Relaxed surfaces of La2S3 (P21/m)

Miller indices refer to the conventional cell with roughly a = 11.7 Å, b = 4.2 Å, c = 11.8 Å, beta = 109.1°. A slab's termination, or an adsorbate's site, needn't be the most stable one. Unless it was free, the lattice is the bulk crystal's, which may come from another functional.

A (30-1) slab (24 La and 36 S atoms), relaxed in r2SCAN with the first 22 atoms held:
60
Lattice="4.2167 0 0 0 33.9341 0 0 0 26.7843" pbc="T T F"
S 1.054 2.554 11.294
S 3.163 20.17 11.655
S 1.054 16.273 12.031
S 3.163 33.506 11.965
S 3.163 12.566 12.188
S 3.163 25.508 12.673
S 3.163 29.416 12.803
La 1.054 27.342 13.021
La 3.163 22.711 13.232
La 1.054 31.82 13.211
La 1.054 18.897 13.28
La 3.163 15.037 13.505
La 3.163 2.114 13.574
La 1.054 11.223 13.552
La 3.163 6.592 13.763
S 1.054 4.518 13.981
S 1.054 8.426 14.112
S 1.054 21.368 14.596
S 1.054 0.428 14.819
S 3.163 17.661 14.753
S 1.054 13.764 15.129
S 3.163 31.38 15.491
S 3.163 9.179 8.059
S 1.054 5.1 8.15
S 3.163 1.183 8.404
S 3.163 22.328 8.361
S 3.163 14.374 8.809
S 3.163 18.318 8.785
La 1.054 16.259 9.151
La 1.054 7.719 9.25
La 1.054 20.663 9.397
La 3.163 3.905 9.455
La 3.163 11.51 9.563
La 1.054 0.15 9.811
S 1.054 27.089 9.832
La 3.163 24.668 9.875
La 3.163 29.248 10.009
S 1.054 31.054 10.009
S 1.054 10.2 10.832
S 3.163 6.446 11.016
S 1.054 23.163 11.082
S 3.163 10.771 15.702
S 1.054 27.488 15.768
S 3.163 23.734 15.952
S 3.163 2.88 16.776
La 1.054 4.686 16.775
La 1.054 9.266 16.909
S 3.163 6.846 16.952
La 3.163 33.784 16.973
La 1.054 22.424 17.221
La 1.054 30.029 17.33
La 3.163 13.272 17.387
La 3.163 26.215 17.534
La 3.163 17.675 17.634
S 1.054 15.616 18
S 1.054 19.56 17.975
S 1.054 11.606 18.423
S 1.054 32.751 18.381
S 3.163 28.834 18.634
S 1.054 24.755 18.725

A (10-1) slab (16 La and 24 S atoms), relaxed in r2SCAN with the first 20 atoms held:
40
Lattice="4.2167 0 0 0 13.8346 0 0 0 32.9773" pbc="T T F"
S 1.054 0.463 12.714
S 3.163 7.638 12.807
La 1.054 5.544 12.909
La 3.163 12.451 13.256
S 1.054 10.492 13.902
S 3.163 3.914 14.563
La 1.054 1.954 15.209
La 3.163 8.862 15.555
S 3.163 0.109 15.75
S 1.054 6.768 15.657
S 1.054 10.636 17.227
La 3.163 5.155 17.284
S 1.054 3.281 17.674
La 3.163 12.483 18.196
S 3.163 7.793 18.369
S 1.054 13.816 19.503
La 1.054 9.125 19.675
S 3.163 4.493 20.197
La 1.054 2.619 20.588
S 3.163 10.972 20.644
S 1.054 3.674 7.912
S 1.054 9.887 8.133
La 3.163 11.574 8.255
La 3.163 5.223 8.821
S 3.163 0.384 8.956
La 1.054 1.882 10.099
S 1.054 6.623 10.137
S 3.163 10.985 10.889
S 3.163 3.743 11.196
La 1.054 9.15 11.221
S 3.163 0.915 22.003
S 1.054 7.67 22.15
La 1.054 12.608 22.352
La 3.163 5.862 22.8
S 1.054 3.86 23.471
S 3.163 11.042 23.943
La 3.163 1.914 24.517
La 1.054 9.114 24.582
S 1.054 0.253 24.966
S 3.163 7.376 25.204

A (10-2) slab (16 La and 24 S atoms), relaxed in r2SCAN with the first 11 atoms held:
40
Lattice="4.2167 0 0 0 22.5249 0 0 0 27.8956" pbc="T T F"
La 1.054 11.616 13.476
La 1.054 15.706 13.453
S 3.163 21.333 13.598
S 1.054 1.869 13.749
S 3.163 5.49 13.787
S 3.163 17.571 13.881
La 1.054 7.394 14.066
S 3.163 9.444 14.298
S 3.163 13.561 14.258
La 1.054 21.998 15.342
La 3.163 3.142 15.4
S 1.054 11.72 8.276
S 3.163 7.443 8.621
La 1.054 9.067 9.409
La 3.163 12.841 9.681
S 1.054 3.22 10.612
La 3.163 5.328 10.674
S 1.054 21.664 10.759
S 1.054 17.58 11.135
S 1.054 7.095 11.376
S 3.163 10.679 11.361
La 3.163 1.025 11.549
S 1.054 13.726 11.499
La 3.163 19.381 11.519
S 1.054 15.57 16.781
La 3.163 17.819 16.821
S 1.054 7.495 16.918
La 3.163 13.556 16.949
S 3.163 0.753 16.994
S 1.054 19.661 17.007
S 1.054 3.876 17.127
S 1.054 11.584 17.137
La 3.163 9.193 17.421
La 1.054 1.735 19.125
La 1.054 5.759 19.264
S 3.163 18.251 19.633
S 3.163 7.602 19.732
La 1.054 20.108 19.809
S 3.163 3.603 20.003
S 3.163 22.129 20.147

A (100) slab (8 La and 12 S atoms), relaxed in r2SCAN with the first 7 atoms held:
20
Lattice="4.2167 0 0 0 11.8483 0 0 0 25.8591" pbc="T T F"
La 3.163 2.415 11.231
S 3.163 5.303 11.563
La 1.054 10.67 12.511
S 1.054 1.737 13.18
S 1.054 8.205 13.946
La 3.163 6.358 14.21
S 3.163 10.981 14.78
S 3.163 6.763 7.924
La 3.163 9.244 8.946
S 1.054 2.894 9.419
La 1.054 5.649 9.55
S 1.054 8.507 10.46
S 3.163 11.404 10.734
S 1.054 4.573 15.17
La 3.163 1.927 15.74
La 1.054 9.816 16.368
S 1.054 0.67 17.126
S 3.163 7.695 17.103
La 1.054 5.482 17.774
S 3.163 3.828 18.186
